Relaxed surfaces of C2GeBr2 (P-3m1)

Miller indices refer to the conventional cell with roughly a = 4.2 Å, c = 22.8 Å. A slab's termination, or an adsorbate's site, needn't be the most stable one. Unless it was free, the lattice is the bulk crystal's, which may come from another functional.

A (0001) slab (6 Br, 6 C and 3 Ge atoms), relaxed in r2SCAN+D4 with the first 5 atoms held:
15
Lattice="4.214 0 0 -2.107 3.6494 0 0 0 32.6832" pbc="T T F"
Ge 0 0 11.925
Br 2.107 1.216 13.445
Br 0 2.433 16.542
Ge 0 0 18.066
Br 2.107 1.216 19.59
C 1.405 0 6.95
C 2.809 0 6.95
C -0.702 1.216 6.95
C 0.702 1.216 6.95
C -1.405 2.433 6.95
C 1.405 2.433 6.95
Br 0 2.433 10.399
Br 0 2.433 22.687
Ge 0 0 24.207
Br 2.107 1.216 25.733

A (0001) slab (6 Br, 6 C and 3 Ge atoms), relaxed in r2SCAN+D4 with the first 9 atoms held:
15
Lattice="4.214 0 0 -2.107 3.6494 0 0 0 33.0349" pbc="T T F"
Br 0 2.433 13.095
Ge 0 0 14.615
Br 2.107 1.216 16.141
C 1.405 0 19.59
C 2.809 0 19.59
C -0.702 1.216 19.59
C 0.702 1.216 19.59
C -1.405 2.433 19.59
C 1.405 2.433 19.59
Br 0 2.433 6.949
Ge 0 0 8.475
Br 2.107 1.216 9.998
Br 0 2.433 23.039
Ge 0 0 24.564
Br 2.107 1.216 26.086
